Relaxed structures: P63/mmc Zr3Al3C5(0001) on I-4 Ni3P(100)

12 cells of Zr3Al3C5(0001) on 3 of Ni3P(100), with [11-20] along [01-1]; the film is strained by +3.3% and −4.6% in the plane and +0.5% along its normal. The learned potential PET-MAD placed the film on the substrate, for up to three pairs of terminations. DFT then relaxed up to 6 Å on each side of the interface, with the rest of the substrate held and the rest of the film rigid, and the same atoms of each slab alone.

The interface (36 Al, 60 C, 108 Ni, 36 P and 36 Zr atoms), relaxed in r2SCAN+rVV10:
276
Lattice="4.317 8.8444 0 -8.6339 8.8444 0 0 0 40.32" pbc="T T F"
Ni -6.546 9.629 7.154
Ni -2.229 9.629 7.154
Ni 2.088 9.629 7.154
P -1.021 2.484 7.279
P -5.338 11.328 7.279
P -1.021 11.328 7.279
Ni -4.303 7.9 7.37
Ni 0.014 7.9 7.37
Ni -4.303 16.744 7.37
Ni 1.065 3.146 7.563
Ni -3.252 11.991 7.563
Ni 1.065 11.991 7.563
Ni -3.287 5.646 8.099
Ni 1.03 5.646 8.099
P -5.477 6.294 8.052
P -1.16 6.294 8.052
Ni -3.287 14.49 8.099
P -5.477 15.139 8.052
Ni 0.072 1.024 8.535
Ni -4.245 9.868 8.535
Ni 0.072 9.868 8.535
Ni -1.017 4.184 8.721
Ni -5.334 13.028 8.721
Ni -1.017 13.028 8.721
Ni -6.534 8.048 8.815
Ni -2.218 8.048 8.815
Ni 2.1 8.048 8.815
Ni -6.424 10.83 9.36
Ni -2.107 10.83 9.36
Ni 2.21 10.83 9.36
P -3.159 4.016 9.604
P 1.157 4.016 9.604
P -3.16 12.86 9.604
Ni -4.335 7.286 9.776
Ni -0.018 7.286 9.776
Ni -4.335 16.13 9.776
Ni -2.112 5.877 10.265
Ni 2.205 5.877 10.265
P -5.327 9.234 10.312
P -1.01 9.234 10.312
P 3.307 9.234 10.312
Ni -2.112 14.721 10.265
Ni -0.003 2.51 10.685
Ni -4.32 11.354 10.685
Ni -0.003 11.354 10.685
Ni -7.483 9.126 10.997
Ni -3.166 9.126 10.997
Ni 1.15 9.126 10.997
Ni -4.345 5.062 11.166
Ni -0.028 5.062 11.166
Ni -4.345 13.907 11.166
Ni -2.13 3.45 11.492
Ni -6.447 12.294 11.492
Ni -2.13 12.294 11.492
P -3.334 6.924 11.748
P 0.983 6.924 11.748
P -3.334 15.768 11.748
Ni -5.526 7.645 11.916
Ni -1.209 7.645 11.916
Ni 3.108 7.645 11.916
Ni -5.497 10.035 12.456
Ni -1.18 10.035 12.456
Ni 3.137 10.035 12.456
P -7.638 10.745 12.596
P -3.321 10.745 12.596
P 0.996 10.745 12.596
Ni -2.119 5.409 12.848
Ni 2.198 5.409 12.848
Ni -2.119 14.254 12.848
Ni -0.04 3.743 13.156
Ni -4.357 12.588 13.156
Ni -0.04 12.588 13.156
Ni -7.454 8.558 13.36
Ni -3.137 8.558 13.36
Ni 1.18 8.558 13.36
Ni -4.338 6.371 13.656
Ni -0.021 6.371 13.656
Ni -4.338 15.215 13.656
Ni -2.137 2.935 14.118
P -5.313 8.418 14.07
P -0.996 8.418 14.07
P 3.321 8.418 14.07
Ni -6.454 11.78 14.118
Ni -2.137 11.78 14.118
Ni 0.026 1.507 14.624
Ni -4.309 10.351 14.638
Ni 0.02 10.378 14.575
P -3.163 4.83 14.694
P 1.165 4.838 14.706
P -3.142 13.709 14.719
Ni 2.175 6.844 15.107
Ni -6.469 6.868 15.146
Ni -2.206 6.87 15.072
Ni -0.972 4.698 15.387
Ni -5.261 13.516 15.438
Ni -0.969 13.54 15.431
Ni -2.197 9.586 15.531
Ni -6.484 9.499 15.621
Ni 2.128 9.555 15.561
Ni 0.052 7.714 15.82
Ni -4.281 7.885 15.909
Ni -4.255 16.593 15.876
P -1.139 11.419 16.149
P -1.183 2.525 16.226
P -5.47 11.386 16.182
Ni 0.958 3.227 16.307
Ni -3.287 12.084 16.331
Ni 1.022 12.085 16.367
Ni -3.354 5.624 16.904
Ni 0.968 5.587 16.914
Ni 0.025 9.745 16.929
P -1.177 6.285 17.006
P -5.418 15.098 17.048
Ni 0.077 0.913 17.076
P -5.419 6.363 17.095
Ni -3.229 14.449 17.078
Ni -4.227 9.878 17.265
Ni -2.221 8.125 17.367
Ni 2.107 8.088 17.441
Ni -6.555 8.078 17.639
Ni -1.136 4.185 17.787
Ni -5.227 13.007 17.902
Ni -0.993 13.112 17.868
Ni -2.037 10.694 18.095
Ni -6.452 10.851 18.07
Ni 1.81 10.711 18.318
Ni -0.075 7.392 18.476
P -3.064 12.733 18.546
P -3.162 4.076 18.642
P 1.218 4.092 18.622
Ni -4.235 7.485 18.628
Ni -4.372 16.116 18.647
P 3.372 9.238 18.895
Ni -0.092 2.417 18.952
P -0.34 9.504 18.956
Ni -2.222 6.037 19.076
Ni 2.067 6.081 19.056
P -5.304 9.283 19.054
Ni -2.26 14.583 19.495
Ni -7.491 9.167 19.642
Ni -4.037 11.125 19.577
Ni -2.104 8.506 19.686
Ni -0.228 11.59 19.676
Ni 1.53 8.579 19.77
Al -1.69 4.618 21.032
Al -0.275 7.378 20.972
Al 3.132 7.426 21.024
Al -2.103 10.49 21.015
Al -3.925 13.414 20.978
Al -0.582 13.511 21.015
Al 1.511 4.593 21.079
Al -3.623 7.447 21.074
Al -6.684 7.557 21.111
Al 1.277 10.525 21.099
Al 0.103 1.774 21.182
Al -5.49 10.405 21.216
C -3.784 11.451 21.726
C -2.297 14.427 21.68
C -1.953 8.508 21.77
C 1.327 8.509 21.806
C -8.356 8.569 21.841
C -0.494 11.491 21.757
C -1.562 2.691 21.902
C -0.127 5.546 21.903
C -3.374 5.569 21.923
C -5.507 14.389 21.865
C -5.179 8.479 22.041
C -6.979 11.532 21.996
Zr -0.396 9.468 23.324
Zr -2.196 12.418 23.324
Zr -3.278 3.611 23.366
Zr -0.036 3.614 23.409
Zr -5.07 6.544 23.407
Zr -1.835 6.525 23.373
Zr 1.408 6.548 23.36
Zr -3.641 9.461 23.373
Zr 2.845 9.485 23.379
Zr -5.445 12.453 23.388
Zr -3.992 15.373 23.386
Zr -6.88 9.47 23.46
C -0.248 7.548 24.641
C 2.996 7.539 24.65
C -2.042 10.495 24.626
C 1.18 10.478 24.646
C -3.826 13.436 24.64
C 0.095 1.641 24.695
C -1.706 4.599 24.679
C 1.555 4.603 24.684
C -6.737 7.521 24.698
C -3.493 7.53 24.672
C -5.28 10.488 24.686
C -0.629 13.416 24.656
Zr -1.917 8.521 26.038
Zr 1.31 8.526 26.042
Zr -3.714 11.47 26.039
Zr -0.485 11.466 26.035
Zr -2.282 14.411 26.049
Zr -1.572 2.626 26.055
Zr -3.365 5.57 26.056
Zr -0.125 5.579 26.053
Zr -5.157 8.519 26.072
Zr -6.96 11.475 26.066
Zr -5.522 14.423 26.055
Zr -4.088 17.363 26.068
C -3.244 3.608 27.454
C -0.006 3.608 27.454
C -5.043 6.556 27.454
C -1.805 6.556 27.454
C 1.433 6.556 27.454
C -6.841 9.504 27.454
C -3.604 9.504 27.454
C -0.366 9.504 27.454
C 2.872 9.504 27.454
C -5.402 12.452 27.454
C -2.165 12.452 27.454
C -3.963 15.4 27.454
Zr 0.133 1.66 28.712
Zr -1.666 4.608 28.712
Zr 1.572 4.608 28.712
Zr -6.702 7.556 28.712
Zr -3.464 7.556 28.712
Zr -0.227 7.556 28.712
Zr 3.011 7.556 28.712
Zr -5.263 10.504 28.712
Zr -2.026 10.504 28.712
Zr 1.212 10.504 28.712
Zr -3.824 13.452 28.712
Zr -0.586 13.452 28.712
C -1.562 2.623 30.155
C -3.361 5.571 30.155
C -0.124 5.571 30.155
C -5.16 8.519 30.155
C -1.922 8.519 30.155
C 1.315 8.519 30.155
C -6.959 11.467 30.155
C -3.721 11.467 30.155
C -0.483 11.467 30.155
C -5.52 14.415 30.155
C -2.282 14.415 30.155
C -4.081 17.363 30.155
Al -3.227 3.612 31.029
Al 0.01 3.612 31.029
Al -5.026 6.561 31.029
Al -1.788 6.561 31.029
Al 1.449 6.561 31.029
Al -6.825 9.509 31.029
Al -3.587 9.509 31.029
Al -0.349 9.509 31.029
Al 2.888 9.509 31.029
Al -5.386 12.457 31.029
Al -2.148 12.457 31.029
Al -3.947 15.405 31.029
C -3.206 3.628 32.999
C 0.032 3.628 32.999
C -5.005 6.576 32.999
C -1.767 6.576 32.999
C 1.471 6.576 32.999
C -6.803 9.524 32.999
C -3.566 9.524 32.999
C -0.328 9.524 32.999
C 2.91 9.524 32.999
C -5.364 12.472 32.999
C -2.127 12.472 32.999
C -3.925 15.42 32.999
Al -1.578 2.599 33.207
Al -3.377 5.547 33.207
Al -0.139 5.547 33.207
Al -5.175 8.495 33.207
Al -1.938 8.495 33.207
Al 1.3 8.495 33.207
Al -6.974 11.444 33.207
Al -3.736 11.444 33.207
Al -0.499 11.444 33.207
Al -5.535 14.392 33.207
Al -2.297 14.392 33.207
Al -4.096 17.34 33.207

The strained slab of P63/mmc Zr3Al3C5(0001) alone (36 Al, 60 C and 36 Zr atoms), relaxed in r2SCAN+rVV10:
132
Lattice="4.317 8.8444 0 -8.6339 8.8444 0 0 0 25.6" pbc="T T F"
Al 0.1 1.629 6.778
Al -1.699 4.578 6.778
Al 1.539 4.578 6.778
Al -6.735 7.526 6.778
Al -3.498 7.526 6.778
Al -0.26 7.526 6.778
Al 2.978 7.526 6.778
Al -5.297 10.474 6.778
Al -2.059 10.474 6.778
Al 1.179 10.474 6.778
Al -3.858 13.422 6.778
Al -0.62 13.422 6.778
C -1.551 2.638 7.306
C -3.349 5.586 7.306
C -0.112 5.586 7.306
C -5.148 8.534 7.306
C -1.91 8.534 7.306
C 1.328 8.534 7.306
C -6.947 11.482 7.306
C -3.709 11.482 7.306
C -0.471 11.482 7.306
C -5.508 14.43 7.306
C -2.27 14.43 7.306
C -4.069 17.378 7.306
Zr -3.278 3.567 9.034
Zr -0.04 3.567 9.034
Zr -5.076 6.515 9.034
Zr -1.839 6.515 9.034
Zr 1.399 6.515 9.034
Zr -6.875 9.463 9.034
Zr -3.637 9.463 9.034
Zr -0.4 9.463 9.034
Zr 2.838 9.463 9.034
Zr -5.436 12.411 9.034
Zr -2.198 12.411 9.034
Zr -3.997 15.359 9.034
C 0.108 1.624 10.253
C -1.691 4.572 10.253
C 1.547 4.572 10.253
C -6.728 7.52 10.253
C -3.49 7.52 10.253
C -0.252 7.52 10.253
C 2.986 7.52 10.253
C -5.288 10.468 10.253
C -2.051 10.468 10.253
C 1.187 10.468 10.253
C -3.85 13.416 10.253
C -0.612 13.416 10.253
Zr -1.561 2.612 11.657
Zr -3.36 5.561 11.657
Zr -0.122 5.561 11.657
Zr -5.158 8.509 11.657
Zr -1.92 8.509 11.657
Zr 1.317 8.509 11.657
Zr -6.957 11.457 11.657
Zr -3.719 11.457 11.657
Zr -0.482 11.457 11.657
Zr -5.518 14.405 11.657
Zr -2.28 14.405 11.657
Zr -4.079 17.353 11.657
C -3.241 3.596 13.053
C -0.003 3.596 13.053
C -5.04 6.544 13.053
C -1.802 6.544 13.053
C 1.436 6.544 13.053
C -6.838 9.492 13.053
C -3.601 9.492 13.053
C -0.363 9.492 13.053
C 2.875 9.492 13.053
C -5.399 12.44 13.053
C -2.162 12.44 13.053
C -3.96 15.389 13.053
Zr 0.136 1.648 14.312
Zr -1.663 4.596 14.312
Zr 1.575 4.596 14.312
Zr -6.699 7.545 14.312
Zr -3.462 7.545 14.312
Zr -0.224 7.545 14.312
Zr 3.014 7.545 14.312
Zr -5.26 10.493 14.312
Zr -2.023 10.493 14.312
Zr 1.215 10.493 14.312
Zr -3.821 13.441 14.312
Zr -0.584 13.441 14.312
C -1.56 2.611 15.755
C -3.358 5.559 15.755
C -0.121 5.559 15.755
C -5.157 8.507 15.755
C -1.919 8.507 15.755
C 1.318 8.507 15.755
C -6.956 11.455 15.755
C -3.718 11.455 15.755
C -0.48 11.455 15.755
C -5.517 14.403 15.755
C -2.279 14.403 15.755
C -4.078 17.352 15.755
Al -3.224 3.601 16.629
Al 0.013 3.601 16.629
Al -5.023 6.549 16.629
Al -1.786 6.549 16.629
Al 1.452 6.549 16.629
Al -6.822 9.497 16.629
Al -3.584 9.497 16.629
Al -0.346 9.497 16.629
Al 2.891 9.497 16.629
Al -5.383 12.445 16.629
Al -2.145 12.445 16.629
Al -3.944 15.393 16.629
C -3.203 3.616 18.599
C 0.035 3.616 18.599
C -5.002 6.564 18.599
C -1.764 6.564 18.599
C 1.474 6.564 18.599
C -6.8 9.512 18.599
C -3.563 9.512 18.599
C -0.325 9.512 18.599
C 2.913 9.512 18.599
C -5.361 12.46 18.599
C -2.124 12.46 18.599
C -3.922 15.409 18.599
Al -1.575 2.587 18.806
Al -3.374 5.536 18.806
Al -0.136 5.536 18.806
Al -5.172 8.484 18.806
Al -1.935 8.484 18.806
Al 1.303 8.484 18.806
Al -6.971 11.432 18.806
Al -3.734 11.432 18.806
Al -0.496 11.432 18.806
Al -5.532 14.38 18.806
Al -2.295 14.38 18.806
Al -4.093 17.328 18.806

The interface (36 Al, 60 C, 108 Ni, 36 P and 36 Zr atoms), relaxed in r2SCAN+rVV10:
276
Lattice="4.317 8.8444 0 -8.6339 8.8444 0 0 0 40.32" pbc="T T F"
Ni -3.287 5.646 7.137
Ni 1.03 5.646 7.137
P -5.439 6.288 7.09
P -1.122 6.288 7.09
Ni -3.287 14.491 7.137
P -5.439 15.133 7.09
Ni 0.146 0.736 7.554
Ni -4.171 9.581 7.554
Ni 0.146 9.581 7.554
Ni -6.462 8.129 7.737
Ni -2.145 8.129 7.737
Ni 2.172 8.129 7.737
Ni -0.994 4.198 7.816
Ni -5.311 13.042 7.816
Ni -0.994 13.042 7.816
Ni -6.482 10.759 8.165
Ni -2.165 10.759 8.165
Ni 2.152 10.759 8.165
P -3.15 3.877 8.366
P 1.167 3.877 8.366
P -3.15 12.721 8.366
Ni -4.29 7.311 8.674
Ni 0.027 7.311 8.674
Ni -4.29 16.155 8.674
Ni -2.085 5.891 9.23
Ni 2.232 5.891 9.23
P -5.351 9.269 9.222
P -1.034 9.269 9.222
P 3.283 9.269 9.222
Ni -2.085 14.736 9.23
Ni -0.031 2.471 9.516
Ni -4.348 11.316 9.516
Ni -0.031 11.316 9.516
Ni -7.485 9.119 9.924
Ni -3.168 9.119 9.924
Ni 1.149 9.119 9.924
Ni -4.286 5.042 10.056
Ni 0.031 5.042 10.056
Ni -4.286 13.886 10.056
Ni -2.145 3.462 10.332
Ni -6.462 12.306 10.332
Ni -2.145 12.306 10.332
P -3.32 6.918 10.671
P 0.997 6.918 10.671
P -3.32 15.763 10.671
Ni -5.499 7.668 10.825
Ni -1.182 7.668 10.825
Ni 3.135 7.668 10.825
Ni -1.177 1.222 11.349
Ni -5.494 10.066 11.349
Ni -1.177 10.066 11.349
P -7.639 10.77 11.474
P -3.322 10.77 11.474
P 0.995 10.77 11.474
Ni -2.105 5.383 11.766
Ni 2.211 5.383 11.766
Ni -2.106 14.227 11.766
Ni -0.04 3.747 12.049
Ni -4.356 12.592 12.049
Ni -0.04 12.592 12.049
Ni -7.454 8.558 12.262
Ni -3.137 8.558 12.262
Ni 1.18 8.558 12.262
Ni -4.338 6.371 12.558
Ni -0.021 6.371 12.558
Ni -4.338 15.215 12.558
Ni -2.137 2.935 13.02
P -5.313 8.418 12.972
P -0.996 8.418 12.972
P 3.321 8.418 12.972
Ni -6.454 11.78 13.02
Ni -2.137 11.78 13.02
Ni 0.021 1.487 13.545
Ni -4.296 10.331 13.545
Ni 0.021 10.331 13.545
P -3.155 4.849 13.593
P 1.162 4.849 13.593
P -3.155 13.693 13.593
Ni -6.497 6.896 14.007
Ni -2.18 6.896 14.007
Ni 2.137 6.896 14.007
Ni -0.99 4.708 14.295
Ni -0.959 13.553 14.301
Ni -6.518 9.583 14.45
Ni -5.298 13.545 14.353
Ni -2.179 9.535 14.535
Ni 2.106 9.49 14.52
Ni 0.051 7.885 14.79
Ni -4.244 7.961 14.794
Ni -4.298 16.684 14.789
P -5.438 11.399 15.049
P -1.198 2.48 15.062
P -1.142 11.393 15.078
Ni 0.938 3.208 15.172
Ni -3.265 12.101 15.212
Ni 1.017 12.124 15.238
Ni 0.946 5.595 15.742
P -5.394 6.384 15.829
Ni -3.338 14.465 15.787
P -1.126 6.337 15.903
P -5.479 15.132 15.93
Ni -3.251 5.675 15.996
Ni -0.057 0.95 16.188
Ni 0.012 9.859 16.164
Ni -4.218 9.973 16.234
Ni -6.622 8.176 16.279
Ni -2.208 8.174 16.548
Ni 2.165 8.174 16.52
Ni -0.957 4.048 16.659
Ni -0.891 13.032 16.701
Ni -6.547 10.671 16.814
Ni -5.101 12.838 16.798
Ni 2.086 10.74 17.076
Ni -2.12 10.924 17.089
Ni 0.02 7.567 17.288
Ni -4.498 7.796 17.256
Ni -4.254 16.304 17.343
P -3.1 3.9 17.428
P 1.159 3.854 17.376
P -2.965 12.939 17.541
Ni -1.987 14.929 17.801
Ni 2.152 5.708 17.859
Ni -1.61 5.798 18.169
P 3.327 9.311 18.19
P -0.895 9.513 18.151
P -5.132 9.905 18.318
Ni 0.028 2.36 18.494
Ni -4.131 5.312 18.728
P -3.117 7.159 18.715
Ni -7.173 9.181 18.742
Ni -3.051 9.279 18.752
Ni -0.027 11.502 18.76
Ni 1.124 9.115 18.923
Ni -4.315 14.134 18.916
Ni -3.84 11.593 18.957
Ni -6.231 11.832 18.974
Ni -1.871 3.558 19.112
P 0.794 6.855 19.112
P -3.175 15.965 19.213
Ni 2.947 7.464 19.268
Ni 0.406 4.692 19.517
Ni -5.127 7.689 19.611
Ni -1.183 7.774 19.626
Ni -1.99 13.333 19.635
Al 0.389 2.697 20.981
Al -1.455 5.611 20.969
Al -1.81 11.512 21.048
Al -4.645 5.663 21.08
Al 1.933 5.756 21.137
Al -3.229 8.744 21.101
Al 1.406 11.593 21.058
Al -5.029 11.709 21.099
Al 3.206 8.708 21.211
Al -6.578 8.772 21.159
Al 0.155 8.763 21.221
Al -3.627 14.574 21.204
C 0.265 4.729 21.778
C -4.843 7.689 21.773
C -1.525 7.681 21.772
C -1.938 13.534 21.811
C -1.202 1.792 21.928
C -2.997 4.74 21.938
C -3.367 10.641 21.961
C -6.588 10.669 21.966
C -0.133 10.657 21.952
C -5.153 13.612 22.022
C 1.702 7.699 22.095
C -3.738 16.568 22.05
Zr -1.293 3.775 23.381
Zr -3.081 6.717 23.364
Zr 0.145 6.729 23.397
Zr -6.332 6.776 23.42
Zr -8.135 9.697 23.444
Zr -4.903 9.724 23.403
Zr -1.664 9.703 23.429
Zr -6.693 12.614 23.408
Zr -3.446 12.631 23.428
Zr -0.206 12.623 23.4
Zr 1.597 9.69 23.472
Zr -5.256 15.59 23.48
C 0.352 2.798 24.72
C -4.67 5.748 24.689
C -1.45 5.735 24.691
C 1.782 5.734 24.737
C -6.468 8.682 24.726
C -3.236 8.675 24.697
C -0.012 8.684 24.725
C -5.039 11.635 24.715
C -1.795 11.633 24.72
C 1.443 11.647 24.716
C -3.577 14.58 24.733
C 3.241 8.704 24.771
Zr -1.206 1.811 26.11
Zr -3.007 4.756 26.092
Zr 0.225 4.753 26.087
Zr -4.8 7.703 26.084
Zr -1.573 7.699 26.083
Zr 1.665 7.7 26.114
Zr -3.365 10.65 26.103
Zr -6.598 10.654 26.108
Zr -0.13 10.652 26.104
Zr -5.164 13.598 26.103
Zr -1.921 13.6 26.088
Zr -3.719 16.553 26.117
C -1.325 3.773 27.505
C -6.362 6.721 27.505
C -3.124 6.721 27.505
C 0.114 6.721 27.505
C -8.16 9.669 27.505
C -4.923 9.669 27.505
C -1.685 9.669 27.505
C 1.553 9.669 27.505
C -6.721 12.618 27.505
C -3.484 12.618 27.505
C -0.246 12.618 27.505
C -5.282 15.566 27.505
Zr 0.335 2.773 28.763
Zr -4.702 5.721 28.763
Zr -1.464 5.721 28.763
Zr 1.774 5.721 28.763
Zr -6.501 8.669 28.763
Zr -3.263 8.669 28.763
Zr -0.025 8.669 28.763
Zr 3.212 8.669 28.763
Zr -5.062 11.617 28.763
Zr -1.824 11.617 28.763
Zr 1.414 11.617 28.763
Zr -3.623 14.565 28.763
C -1.208 1.81 30.206
C -3.006 4.758 30.206
C 0.231 4.758 30.206
C -4.805 7.707 30.206
C -1.567 7.707 30.206
C 1.67 7.707 30.206
C -6.604 10.655 30.206
C -3.366 10.655 30.206
C -0.128 10.655 30.206
C -5.165 13.603 30.206
C -1.927 13.603 30.206
C -3.726 16.551 30.206
Al -1.341 3.768 31.08
Al -6.378 6.717 31.08
Al -3.14 6.717 31.08
Al 0.097 6.717 31.08
Al -8.177 9.665 31.08
Al -4.939 9.665 31.08
Al -1.701 9.665 31.08
Al 1.536 9.665 31.08
Al -6.738 12.613 31.08
Al -3.5 12.613 31.08
Al -0.262 12.613 31.08
Al -5.299 15.561 31.08
C -1.363 3.753 33.05
C -6.4 6.701 33.05
C -3.162 6.701 33.05
C 0.076 6.701 33.05
C -8.198 9.649 33.05
C -4.961 9.649 33.05
C -1.723 9.65 33.05
C 1.515 9.65 33.05
C -6.759 12.598 33.05
C -3.522 12.598 33.05
C -0.284 12.598 33.05
C -5.32 15.546 33.05
Al -1.192 1.834 33.258
Al -2.991 4.782 33.258
Al 0.247 4.782 33.258
Al -4.79 7.73 33.258
Al -1.552 7.73 33.258
Al 1.686 7.73 33.258
Al -6.588 10.678 33.258
Al -3.351 10.678 33.258
Al -0.113 10.678 33.258
Al -5.15 13.626 33.258
Al -1.912 13.626 33.258
Al -3.711 16.574 33.258
